Relaxed structures: P41212 SiO2(100) on I-43d Sc4C3(110)

2 cells of SiO2(100) on 2 of Sc4C3(110), with [001] along [001]; the film is strained by +4.9% and +2.7% in the plane and −0.6% along its normal. The learned potential PET-MAD placed the film on the substrate, for up to three pairs of terminations. DFT then relaxed up to 6 Å on each side of the interface, with the rest of the substrate held and the rest of the film rigid, and the same atoms of each slab alone.

The interface (54 C, 64 O, 72 Sc and 32 Si atoms), relaxed in r2SCAN+rVV10:
222
Lattice="4.1534 5.8738 0 -8.3068 5.8738 0 0 0 56" pbc="T T F"
Sc -2.844 3.033 6.922
Sc -4.921 8.907 6.922
Sc -5.584 5.035 7.282
Sc 0.646 5.035 7.282
C -0.816 3.442 7.404
C -2.892 9.315 7.404
C -5.887 7.149 8.061
C 0.343 7.149 8.061
C -3.681 4.554 8.457
C 2.549 4.554 8.457
Sc -8.104 6.019 8.7
Sc -1.874 6.019 8.7
Sc 1.414 2.843 9.288
Sc -0.663 8.717 9.288
Sc -1.598 3.063 9.389
Sc -3.675 8.937 9.389
Sc -4.972 6.176 9.842
Sc 1.259 6.176 9.842
C -6.831 4.885 10.17
C -0.601 4.885 10.17
C -0.565 1.365 10.485
C -2.642 7.239 10.485
C -5.715 8.434 11.226
C 0.515 8.434 11.226
Sc -2.888 4.703 11.393
Sc -4.965 10.576 11.393
Sc -7.077 6.736 11.835
Sc -0.847 6.736 11.835
Sc 0.237 3.838 11.904
Sc -1.839 9.712 11.904
Sc -1.868 1.763 12.376
Sc -3.945 7.637 12.376
C -4.673 5.507 12.502
C 1.558 5.507 12.502
C -1.557 4.405 13.137
C -3.634 10.279 13.137
C 0.519 1.836 13.773
C -1.557 7.709 13.773
Sc -3.945 3.232 13.898
Sc 2.285 3.232 13.898
Sc -5.817 5.874 14.409
Sc -2.702 5.874 14.409
Sc 0.413 5.874 14.409
Sc 3.528 5.874 14.409
Sc -0.83 3.232 14.92
Sc -2.906 9.106 14.92
C -2.596 1.836 15.045
C -4.673 7.709 15.045
C -4.673 4.405 15.681
C 1.558 4.405 15.681
C -7.788 5.507 16.317
C -1.558 5.507 16.317
Sc 1.247 1.763 16.442
Sc -0.83 7.637 16.442
Sc -2.906 3.816 16.953
Sc -3.945 6.753 16.953
Sc 2.285 6.753 16.953
Sc -4.983 9.689 16.953
Sc -6.022 4.7 17.463
Sc 0.208 4.7 17.463
C -0.519 2.57 17.588
C -2.596 8.444 17.588
C -5.711 7.342 18.224
C 0.519 7.342 18.224
C -3.634 4.772 18.86
C 2.596 4.772 18.86
Sc 0.209 0.295 18.985
Sc -1.868 6.169 18.985
Sc -1.664 2.937 19.496
Sc 1.451 2.937 19.496
Sc -3.741 8.811 19.496
Sc -0.625 8.811 19.496
Sc -4.983 6.169 20.007
Sc 1.247 6.169 20.007
C -6.749 4.772 20.132
C -0.519 4.772 20.132
C -0.519 1.468 20.768
C -2.596 7.342 20.768
C -3.634 2.57 21.404
C -5.711 8.444 21.404
Sc -2.906 4.7 21.529
Sc 3.324 4.7 21.529
Sc 0.208 3.816 22.039
Sc -7.06 6.753 22.039
Sc -0.83 6.753 22.039
Sc -1.868 9.689 22.039
Sc -1.868 1.763 22.55
Sc -3.945 7.637 22.55
C -4.673 5.507 22.675
C 1.558 5.507 22.675
C -1.557 4.405 23.311
C -3.634 10.279 23.311
C 0.519 1.836 23.947
C -1.557 7.709 23.947
Sc 2.274 3.243 24.079
Sc -3.958 3.241 24.151
Sc -2.661 5.883 24.534
Sc 3.514 5.883 24.546
Sc -5.856 5.823 24.589
Sc 0.415 5.869 24.679
Sc -0.854 3.242 25.089
C -4.69 7.684 25.114
Sc -2.937 9.103 25.066
C 1.503 7.731 25.397
C -4.668 4.4 26.017
C 1.567 4.377 26.008
C -3.521 11.27 26.191
C -1.385 5.505 26.309
Sc 1.222 1.79 26.524
Sc -0.842 7.72 26.627
Sc -4.033 6.63 26.933
Sc -4.83 9.792 27.052
Sc -2.748 3.85 27.183
Sc 2.291 6.733 27.292
C -2.795 8.319 27.664
C -0.532 2.449 27.818
Sc -6.292 4.695 27.788
Sc 0.049 4.651 27.773
C -5.793 7.148 28.231
C 0.527 7.117 28.786
C -2.212 4.703 29.027
Sc -1.861 6.709 29.121
C -4.034 10.759 29.15
Sc 0.705 1.248 29.381
Sc -4.454 8.358 29.359
Sc -1.616 3.027 29.853
O -3.48 7.059 30.482
O 0.49 3.112 30.553
Si 0.468 7.042 30.595
Si -3.884 10.451 30.882
O 1.099 5.678 31.245
O -1.091 7.234 31.2
O -5.305 9.63 31.303
Si 1.402 4.105 31.453
O -2.77 9.339 31.527
O -2.96 2.4 31.574
Si -2.593 7.728 31.641
O -7.648 5.915 31.774
O 1.131 3.824 33.02
O -3.018 7.075 33.043
Si -2.972 2.998 33.13
O -3.707 4.442 33.266
Si -7.157 6.034 33.333
O -1.419 3.285 33.431
O -5.557 6.245 33.42
Si -3.991 5.973 33.738
O 0.369 1.429 33.908
Si 0.085 2.999 33.899
O 0.534 7.809 34.173
O -3.54 10.644 34.179
O -3.668 6.278 35.299
O 0.321 3.508 35.391
Si 0.373 7.263 35.719
Si -3.781 10.2 35.719
O 1.275 5.931 35.899
O -2.878 8.868 35.899
O -1.172 6.877 36.01
O -5.325 9.814 36.01
Si 1.425 4.346 36.191
Si -2.729 7.283 36.191
O -3.249 2.583 36.672
O -7.403 5.52 36.672
O 0.96 4.01 37.7
O -3.194 6.947 37.7
Si -3.091 3.132 38.182
Si -7.244 6.069 38.182
O 0.16 1.527 38.364
O -3.993 4.464 38.364
O -1.546 3.518 38.473
O -5.7 6.455 38.473
Si 0.011 3.113 38.654
Si -4.142 6.05 38.654
O 0.531 7.812 39.135
O -3.623 10.749 39.135
O 0.478 3.446 40.163
O -3.675 6.383 40.163
Si 0.373 7.263 40.644
Si -3.781 10.2 40.644
O 1.275 5.931 40.825
O -2.878 8.868 40.825
O -1.172 6.877 40.936
O -5.325 9.814 40.936
Si 1.425 4.346 41.117
Si -2.729 7.283 41.117
O -3.249 2.583 41.597
O -7.403 5.52 41.597
O 0.96 4.01 42.626
O -3.194 6.947 42.626
Si -3.091 3.132 43.107
Si -7.244 6.069 43.107
O 0.16 1.527 43.29
O -3.993 4.464 43.29
O -1.546 3.518 43.399
O -5.7 6.455 43.399
Si 0.011 3.113 43.58
Si -4.142 6.05 43.58
O 0.531 7.812 44.06
O -3.623 10.749 44.06
O 0.426 3.456 45.119
O -3.727 6.393 45.119
Si 0.338 7.301 45.576
Si -3.815 10.238 45.576
O 1.223 5.956 45.786
O -1.213 6.889 45.788
O -2.931 8.893 45.786
O -5.366 9.825 45.788
Si 1.419 4.384 46.015
Si -2.734 7.321 46.015
O -3.347 2.637 46.514
O -7.501 5.574 46.514
O 0.983 3.953 47.548
O -3.17 6.89 47.548
Si -0.156 2.948 47.974
Si -4.309 5.885 47.974
Si -3.185 2.922 48.135
O -1.586 3.539 48.149
Si -7.338 5.859 48.135
O -5.739 6.476 48.149
O 0.152 1.464 48.299
O -4.001 4.401 48.299
O 0.625 7.678 49.104
O -3.528 10.615 49.104

The strained slab of P41212 SiO2(100) alone (64 O and 32 Si atoms), relaxed in r2SCAN+rVV10:
96
Lattice="4.1534 5.8738 0 -8.3068 5.8738 0 0 0 32" pbc="T T F"
O -3.52 6.592 6.575
O 0.977 5.643 6.941
Si -2.747 7.25 7.706
O -2.734 8.989 7.668
Si 0.411 6.784 8.044
O -1.165 6.883 7.999
O -5.297 10.005 7.953
Si -3.73 10.114 8.003
O -3.126 2.415 8.139
Si 1.48 4.679 8.171
O -7.344 5.721 8.188
O 0.69 3.366 8.674
O -3.378 7.152 9.239
O 1.134 5.851 9.265
Si -3.136 3.19 9.576
O -4.014 4.549 9.628
Si -7.252 6.16 9.768
Si -0.108 3.015 10.049
O -1.614 3.557 9.992
O -0.035 1.397 10.13
Si -4.172 6.091 10.11
O -5.754 6.505 10.157
O -3.615 10.636 10.463
O 0.392 7.976 10.592
O 0.566 3.536 11.413
O -3.657 6.292 11.628
Si 0.363 7.263 12.037
Si -3.791 10.2 12.037
O 1.265 5.931 12.218
O -2.888 8.868 12.218
O -1.182 6.877 12.329
O -5.335 9.814 12.329
Si 1.415 4.346 12.509
Si -2.739 7.283 12.509
O -3.259 2.583 12.99
O -7.412 5.52 12.99
O 0.95 4.01 14.019
O -3.203 6.947 14.019
Si -3.101 3.131 14.5
Si -7.254 6.068 14.5
O 0.151 1.527 14.683
O -4.003 4.464 14.683
O -1.556 3.518 14.792
O -5.709 6.455 14.792
Si 0.001 3.113 14.973
Si -4.152 6.05 14.973
O 0.521 7.812 15.453
O -3.633 10.749 15.453
O 0.469 3.446 16.482
O -3.685 6.383 16.482
Si 0.363 7.263 16.963
Si -3.791 10.2 16.963
O 1.265 5.931 17.144
O -2.888 8.868 17.144
O -1.182 6.877 17.255
O -5.335 9.814 17.255
Si 1.415 4.346 17.435
Si -2.739 7.283 17.435
O -3.259 2.583 17.916
O -7.412 5.52 17.916
O 0.95 4.01 18.945
O -3.203 6.947 18.945
Si -3.101 3.131 19.426
Si -7.254 6.068 19.426
O 0.151 1.527 19.609
O -4.003 4.464 19.609
O -1.556 3.518 19.718
O -5.709 6.455 19.718
Si 0.001 3.113 19.898
Si -4.152 6.05 19.898
O 0.521 7.812 20.379
O -3.633 10.749 20.379
O 0.417 3.456 21.438
O -3.737 6.393 21.438
Si 0.328 7.301 21.894
Si -3.825 10.237 21.894
O 1.213 5.956 22.105
O -1.223 6.888 22.107
O -2.941 8.893 22.105
O -5.376 9.825 22.107
Si 1.41 4.384 22.334
Si -2.744 7.321 22.334
O -3.357 2.637 22.833
O -7.511 5.574 22.833
O 0.974 3.953 23.867
O -3.18 6.89 23.867
Si -0.166 2.948 24.292
Si -4.319 5.885 24.292
Si -3.194 2.922 24.454
O -1.596 3.539 24.468
Si -7.348 5.859 24.454
O -5.749 6.476 24.468
O 0.142 1.464 24.618
O -4.011 4.4 24.618
O 0.615 7.678 25.423
O -3.538 10.615 25.423

The interface (54 C, 64 O, 72 Sc and 32 Si atoms), relaxed in r2SCAN+rVV10:
222
Lattice="4.1534 5.8738 0 -8.3068 5.8738 0 0 0 56" pbc="T T F"
Sc 1.478 2.599 6.74
Sc -0.599 8.473 6.74
Sc -4.032 6.428 7.035
Sc 2.198 6.428 7.035
C -0.371 1.999 7.467
C -2.448 7.873 7.467
C -5.685 7.377 8.139
C 0.545 7.377 8.139
C -3.569 4.795 8.553
C 2.661 4.795 8.553
Sc -7.935 6.173 8.794
Sc -1.705 6.173 8.794
Sc -1.645 2.975 9.032
Sc -3.722 8.849 9.032
Sc 1.463 3.024 9.44
Sc -0.614 8.898 9.44
Sc -4.977 6.101 9.837
Sc 1.253 6.101 9.837
C -0.537 4.737 10.059
C -2.614 10.611 10.059
C -0.528 1.443 10.579
C -2.604 7.316 10.579
C -3.681 2.607 11.296
Sc -2.845 4.689 11.334
C -5.758 8.481 11.296
Sc -4.922 10.563 11.334
Sc 0.209 3.796 11.895
Sc -7.071 6.737 11.853
Sc -0.841 6.737 11.853
Sc -1.867 9.669 11.895
Sc -1.868 1.763 12.357
Sc -3.945 7.637 12.357
C -4.673 5.507 12.482
C 1.558 5.507 12.482
C -1.557 4.405 13.118
C -3.634 10.279 13.118
C 0.519 1.836 13.754
C -1.557 7.709 13.754
Sc -3.945 3.232 13.879
Sc 2.285 3.232 13.879
Sc -5.817 5.874 14.39
Sc -2.702 5.874 14.39
Sc 0.413 5.874 14.39
Sc 3.528 5.874 14.39
Sc -0.83 3.232 14.901
Sc -2.906 9.106 14.901
C -2.596 1.836 15.026
C -4.673 7.709 15.026
C -4.673 4.405 15.662
C 1.558 4.405 15.662
C -7.788 5.507 16.298
C -1.558 5.507 16.298
Sc 1.247 1.763 16.423
Sc -0.83 7.637 16.423
Sc -2.906 3.816 16.933
Sc -3.945 6.753 16.933
Sc 2.285 6.753 16.933
Sc -4.983 9.689 16.933
Sc -6.022 4.7 17.444
Sc 0.208 4.7 17.444
C -0.519 2.57 17.569
C -2.596 8.444 17.569
C -5.711 7.342 18.205
C 0.519 7.342 18.205
C -3.634 4.772 18.841
C 2.596 4.772 18.841
Sc 0.209 0.295 18.966
Sc -1.868 6.169 18.966
Sc -1.664 2.937 19.477
Sc 1.451 2.937 19.477
Sc -3.741 8.811 19.477
Sc -0.625 8.811 19.477
Sc -4.983 6.169 19.988
Sc 1.247 6.169 19.988
C -6.749 4.772 20.113
C -0.519 4.772 20.113
C -0.519 1.468 20.749
C -2.596 7.342 20.749
C -3.634 2.57 21.384
C -5.711 8.444 21.384
Sc -2.906 4.7 21.51
Sc 3.324 4.7 21.51
Sc 0.208 3.816 22.02
Sc -7.06 6.753 22.02
Sc -0.83 6.753 22.02
Sc -1.868 9.689 22.02
Sc -1.868 1.763 22.531
Sc -3.945 7.637 22.531
C -4.673 5.507 22.656
C 1.558 5.507 22.656
C -1.557 4.405 23.292
C -3.634 10.279 23.292
C 0.519 1.836 23.928
C -1.557 7.709 23.928
Sc -3.937 3.217 24.039
Sc -6.019 9.081 24.168
Sc 3.526 5.867 24.486
Sc 0.4 5.827 24.578
Sc -5.835 5.858 24.585
Sc -2.76 5.869 24.564
C -2.517 1.781 25.062
Sc -0.859 3.287 25.069
C -4.653 7.646 25.201
Sc -2.982 9.142 25.151
C -4.684 4.363 25.766
C 1.536 4.386 25.965
C -1.559 5.407 26.328
C -3.693 11.392 26.349
Sc -0.907 7.641 26.454
Sc 1.189 1.78 26.663
Sc 2.366 6.657 26.879
Sc -3.802 6.754 27.247
Sc -2.852 3.735 27.251
C -2.613 8.62 27.528
Sc -4.941 9.636 27.527
Sc -6.1 4.849 27.558
Sc 0.118 4.867 27.754
C -0.593 2.532 28.034
C 0.552 7.308 28.031
C -5.668 7.434 28.355
C -4.19 4.672 28.691
C 1.965 4.665 29.241
Sc -0.822 8.573 29.318
Sc 1.079 2.535 29.525
Sc 1.982 7.149 29.531
Sc -4.841 6.151 30.018
O -6.659 5.436 30.535
O 0.679 8.151 30.775
Si 2.209 4.61 31.006
Si -2.175 7.04 31.078
O -2.256 8.759 31.308
O -4.637 10.021 31.593
Si -3.023 10.196 31.575
O 1.789 6.061 31.719
O 1.166 3.471 31.778
O -3.521 6.468 31.948
Si 0.564 7.125 32.014
O -0.927 6.502 32.084
O -6.771 4.815 33.073
Si 0.7 3.133 33.34
O 0.936 7.861 33.374
O 0.927 1.539 33.517
O -0.896 3.37 33.519
Si -3.534 6.14 33.567
O -3.19 4.589 33.8
Si -6.557 6.108 33.998
O -5.009 6.516 34.05
Si -2.415 3.202 34.057
O 1.521 4.061 34.392
O -2.542 7.104 34.382
O -6.974 5.694 35.487
O -2.541 2.754 35.6
Si 1.977 4.461 35.929
Si -2.176 7.397 35.929
O -0.62 6.991 36.11
O -4.773 9.928 36.11
O 1.826 6.045 36.221
O -2.327 8.982 36.221
Si 0.925 7.378 36.401
Si -3.229 10.315 36.401
O 1.028 3.562 36.882
O -3.125 6.498 36.882
O 1.087 7.928 37.91
O -3.067 10.865 37.91
Si 0.565 3.229 38.392
Si -3.589 6.166 38.392
O -0.992 3.636 38.574
O -5.146 6.573 38.574
O 0.715 1.645 38.684
O -3.438 4.581 38.684
Si -2.538 3.248 38.864
Si -6.691 6.185 38.864
O 1.512 4.129 39.345
O -2.642 7.066 39.345
O -2.696 2.696 40.374
O -6.849 5.633 40.374
Si 1.977 4.461 40.855
Si -2.176 7.397 40.855
O -0.62 6.991 41.035
O -4.773 9.928 41.035
O 1.826 6.045 41.147
O -2.327 8.982 41.147
Si 0.925 7.378 41.327
Si -3.229 10.315 41.327
O 1.028 3.562 41.808
O -3.125 6.498 41.808
O 1.087 7.928 42.836
O -3.067 10.865 42.836
Si 0.565 3.229 43.318
Si -3.589 6.166 43.318
O -0.992 3.636 43.5
O -5.146 6.573 43.5
O 0.715 1.645 43.609
O -3.438 4.581 43.609
Si -2.538 3.248 43.79
Si -6.691 6.185 43.79
O 1.512 4.129 44.271
O -2.642 7.066 44.271
O -2.722 2.742 45.33
O -6.876 5.679 45.33
Si 1.93 4.481 45.786
Si -2.223 7.418 45.786
O 1.802 6.08 45.999
O -0.661 7.032 45.996
O -2.352 9.017 45.999
O -4.814 9.969 45.996
Si 0.887 7.37 46.226
Si -3.266 10.307 46.226
O 0.946 3.636 46.725
O -3.208 6.573 46.725
O 1.148 7.925 47.759
O -3.005 10.862 47.759
Si -2.437 3.461 48.184
Si -6.591 6.397 48.184
Si 0.731 3.388 48.345
Si -3.423 6.324 48.345
O 0.682 1.675 48.359
O -3.472 4.612 48.359
O -0.935 3.665 48.51
O -5.089 6.602 48.51
O 1.67 4.084 49.315
O -2.483 7.021 49.315

The interface (54 C, 64 O, 72 Sc and 32 Si atoms), relaxed in r2SCAN+rVV10:
222
Lattice="4.1534 5.8738 0 -8.3068 5.8738 0 0 0 57.6" pbc="T T F"
Sc -2.844 3.033 6.982
Sc -4.921 8.907 6.982
Sc -5.584 5.035 7.343
Sc 0.646 5.035 7.343
C -0.816 3.442 7.465
C -2.892 9.315 7.465
C -5.887 7.149 8.122
C 0.343 7.149 8.122
C -3.681 4.554 8.518
C 2.549 4.554 8.518
Sc -8.104 6.019 8.761
Sc -1.874 6.019 8.761
Sc 1.414 2.843 9.349
Sc -0.663 8.717 9.349
Sc -1.598 3.063 9.45
Sc -3.675 8.937 9.45
Sc -4.972 6.176 9.903
Sc 1.259 6.176 9.903
C -6.831 4.885 10.23
C -0.601 4.885 10.23
C -0.565 1.365 10.546
C -2.642 7.239 10.546
C -5.715 8.434 11.287
C 0.515 8.434 11.287
Sc -2.888 4.703 11.454
Sc -4.965 10.576 11.454
Sc -7.077 6.736 11.895
Sc -0.847 6.736 11.895
Sc 0.237 3.838 11.965
Sc -1.839 9.712 11.965
Sc -1.868 1.763 12.437
Sc -3.945 7.637 12.437
C -4.673 5.507 12.562
C 1.558 5.507 12.562
C -1.557 4.405 13.198
C -3.634 10.279 13.198
C 0.519 1.836 13.834
C -1.557 7.709 13.834
Sc -3.945 3.232 13.959
Sc 2.285 3.232 13.959
Sc -5.817 5.874 14.47
Sc -2.702 5.874 14.47
Sc 0.413 5.874 14.47
Sc 3.528 5.874 14.47
Sc -0.83 3.232 14.981
Sc -2.906 9.106 14.981
C -2.596 1.836 15.106
C -4.673 7.709 15.106
C -4.673 4.405 15.742
C 1.558 4.405 15.742
C -7.788 5.507 16.377
C -1.558 5.507 16.377
Sc 1.247 1.763 16.503
Sc -0.83 7.637 16.503
Sc -2.906 3.816 17.013
Sc -3.945 6.753 17.013
Sc 2.285 6.753 17.013
Sc -4.983 9.689 17.013
Sc -6.022 4.7 17.524
Sc 0.208 4.7 17.524
C -0.519 2.57 17.649
C -2.596 8.444 17.649
C -5.711 7.342 18.285
C 0.519 7.342 18.285
C -3.634 4.772 18.921
C 2.596 4.772 18.921
Sc 0.209 0.295 19.046
Sc -1.868 6.169 19.046
Sc -1.664 2.937 19.557
Sc 1.451 2.937 19.557
Sc -3.741 8.811 19.557
Sc -0.625 8.811 19.557
Sc -4.983 6.169 20.067
Sc 1.247 6.169 20.067
C -6.749 4.772 20.192
C -0.519 4.772 20.192
C -0.519 1.468 20.828
C -2.596 7.342 20.828
C -3.634 2.57 21.464
C -5.711 8.444 21.464
Sc -2.906 4.7 21.589
Sc 3.324 4.7 21.589
Sc 0.208 3.816 22.1
Sc -7.06 6.753 22.1
Sc -0.83 6.753 22.1
Sc -1.868 9.689 22.1
Sc -1.868 1.763 22.611
Sc -3.945 7.637 22.611
C -4.673 5.507 22.736
C 1.558 5.507 22.736
C -1.557 4.405 23.372
C -3.634 10.279 23.372
C 0.519 1.836 24.008
C -1.557 7.709 24.008
Sc -3.952 3.242 24.085
Sc 2.264 3.232 24.092
Sc -5.82 5.913 24.629
Sc -2.722 5.882 24.655
Sc 0.453 5.872 24.687
Sc 3.512 5.921 24.665
Sc -0.797 3.255 25.114
Sc -2.864 9.066 25.104
C -4.706 7.723 25.232
C -2.591 1.861 25.341
C -4.759 4.412 25.883
C 1.381 4.263 25.965
C -1.693 5.515 26.616
Sc -0.855 7.638 26.567
Sc 1.16 1.863 26.703
C -3.888 11.499 26.66
Sc -2.98 3.721 26.932
Sc -4.962 9.518 26.873
Sc -3.915 6.789 27.303
Sc 2.34 6.8 27.448
C -2.675 8.507 27.37
Sc -6.19 4.583 27.727
Sc 0.169 4.598 28.027
C -1.969 5.483 28.129
C -4.146 11.258 28.139
C -0.612 2.588 28.158
C -5.729 7.818 28.424
C 0.454 7.982 28.425
Sc -1.509 7.512 29.301
Sc 0.767 1.313 29.468
Sc -2.29 3.356 29.511
Sc -4.821 9.564 29.602
O 1.365 4.655 29.867
O -3.016 8.728 30.236
Si 1.582 5.127 31.413
O -1.019 7.942 31.545
O 3.196 4.719 31.604
O 1.287 6.663 31.782
Si 0.684 8.23 31.796
Si -2.528 8.583 31.781
Si -7.72 5.492 31.925
O 0.671 4.195 32.394
O -3.471 7.439 32.435
O -2.637 10.045 32.441
O -3.468 2.857 33.376
O -7.976 6.225 33.371
Si 0.178 4.125 33.947
Si -4.008 6.995 33.9
O -1.401 4.447 34.027
O -5.59 7.312 33.999
O -3.801 5.413 34.123
Si -2.946 4.052 34.331
Si -7.141 7.11 34.422
O 0.43 2.655 34.525
O 1.051 5.146 34.84
O -3.128 7.916 34.891
O -3.143 3.556 35.859
O -7.232 6.457 35.886
Si 1.518 5.351 36.378
Si -2.635 8.288 36.378
O 3.075 4.945 36.559
O -1.078 7.882 36.559
O 1.368 6.936 36.67
O -2.786 9.873 36.67
Si 0.466 8.269 36.851
Si -3.687 11.206 36.851
O 0.57 4.452 37.331
O -3.584 7.389 37.331
O -3.526 2.945 38.36
O -7.679 5.882 38.36
Si 0.106 4.12 38.841
Si -4.048 7.057 38.841
O -1.451 4.527 39.024
O -5.604 7.464 39.024
O 0.257 2.535 39.133
O -3.897 5.472 39.133
Si -2.996 4.139 39.314
Si -7.149 7.076 39.314
O 1.053 5.019 39.794
O -3.1 7.956 39.794
O -3.154 3.587 40.823
O -7.308 6.524 40.823
Si 1.518 5.351 41.304
Si -2.635 8.288 41.304
O 3.075 4.945 41.485
O -1.078 7.882 41.485
O 1.368 6.936 41.596
O -2.786 9.873 41.596
Si 0.466 8.269 41.776
Si -3.687 11.206 41.776
O 0.57 4.452 42.257
O -3.584 7.389 42.257
O -3.526 2.945 43.285
O -7.679 5.882 43.285
Si 0.106 4.12 43.767
Si -4.048 7.057 43.767
O -1.451 4.527 43.95
O -5.604 7.464 43.95
O 0.257 2.535 44.059
O -3.897 5.472 44.059
Si -2.996 4.139 44.239
Si -7.149 7.076 44.239
O 1.053 5.019 44.72
O -3.1 7.956 44.72
O -3.103 3.63 45.771
O -7.256 6.566 45.771
O 3.18 4.927 46.213
Si 1.657 5.414 46.151
O -0.973 7.864 46.213
Si -2.496 8.351 46.151
O 1.498 6.985 46.433
O -2.655 9.922 46.433
Si 0.525 8.264 46.675
Si -3.629 11.201 46.675
O 0.842 4.576 47.306
O -3.311 7.513 47.306
Si -0.221 3.79 48.147
Si -4.374 6.727 48.147
O -3.619 2.814 48.212
O -7.773 5.751 48.212
O -1.609 4.473 48.304
O -5.763 7.41 48.304
O 0.113 2.379 48.672
O -4.041 5.316 48.672
Si -3.045 4.021 49.172
Si -7.199 6.958 49.172
O -2.828 3.853 50.658
O -6.981 6.79 50.658

The strained slab of P41212 SiO2(100) alone (64 O and 32 Si atoms), relaxed in r2SCAN+rVV10:
96
Lattice="4.1534 5.8738 0 -8.3068 5.8738 0 0 0 34.56" pbc="T T F"
O 1.086 5.228 6.937
O -3.62 10.214 8.249
Si 1.082 5.384 8.441
O 0.074 6.734 8.963
O 2.508 5.736 9.247
Si -3.219 9.069 9.344
O 0.413 4.234 9.43
O -3.78 7.549 9.426
O -1.573 8.907 9.36
Si -0.215 8.137 9.5
Si -4.299 11.156 9.461
O -7.565 6.522 9.995
O -3.26 3.055 10.276
O -3.929 9.939 10.559
Si -4.131 7.051 10.946
Si 0.07 4.159 10.979
O -3.983 5.443 11.098
O -1.452 4.68 11.265
Si -2.972 4.222 11.401
Si -7.176 7.22 11.397
O -5.595 7.541 11.362
O 0.217 2.661 11.559
O 1.052 5.115 11.832
O -3.002 7.77 11.86
O -7.398 6.369 12.746
O -3.257 3.546 12.831
Si 1.494 5.312 13.361
Si -2.659 8.249 13.361
O 3.051 4.905 13.542
O -1.102 7.842 13.542
O 1.344 6.896 13.653
O -2.809 9.833 13.653
Si 0.442 8.229 13.833
Si -3.711 11.166 13.833
O 0.546 4.413 14.314
O -3.607 7.35 14.314
O -3.549 2.905 15.343
O -7.703 5.842 15.343
Si 0.082 4.08 15.824
Si -4.071 7.017 15.824
O -1.475 4.487 16.007
O -5.628 7.424 16.007
O 0.233 2.495 16.116
O -3.92 5.432 16.116
Si -3.02 4.099 16.297
Si -7.173 7.036 16.297
O 1.029 4.98 16.777
O -3.124 7.917 16.777
O -3.178 3.547 17.806
O -7.332 6.484 17.806
Si 1.494 5.312 18.287
Si -2.659 8.249 18.287
O 3.051 4.905 18.468
O -1.102 7.842 18.468
O 1.344 6.896 18.579
O -2.809 9.833 18.579
Si 0.442 8.229 18.759
Si -3.711 11.166 18.759
O 0.546 4.413 19.24
O -3.607 7.35 19.24
O -3.549 2.905 20.268
O -7.703 5.842 20.268
Si 0.082 4.08 20.75
Si -4.071 7.017 20.75
O -1.475 4.487 20.933
O -5.628 7.424 20.933
O 0.233 2.495 21.042
O -3.92 5.432 21.042
Si -3.02 4.099 21.223
Si -7.173 7.036 21.223
O 1.029 4.98 21.703
O -3.124 7.917 21.703
O -3.127 3.59 22.754
O -7.28 6.527 22.754
Si 1.633 5.374 23.134
Si -2.52 8.311 23.134
O 3.157 4.887 23.196
O -0.997 7.824 23.196
O 1.474 6.945 23.416
O -2.679 9.882 23.416
Si 0.501 8.225 23.658
Si -3.653 11.162 23.658
O 0.819 4.536 24.289
O -3.335 7.473 24.289
Si -0.245 3.751 25.13
Si -4.398 6.688 25.13
O -3.643 2.775 25.195
O -7.796 5.711 25.195
O -1.633 4.433 25.287
O -5.786 7.37 25.287
O 0.089 2.339 25.655
O -4.064 5.276 25.655
Si -3.069 3.981 26.155
Si -7.223 6.918 26.155
O -2.851 3.813 27.641
O -7.005 6.75 27.641
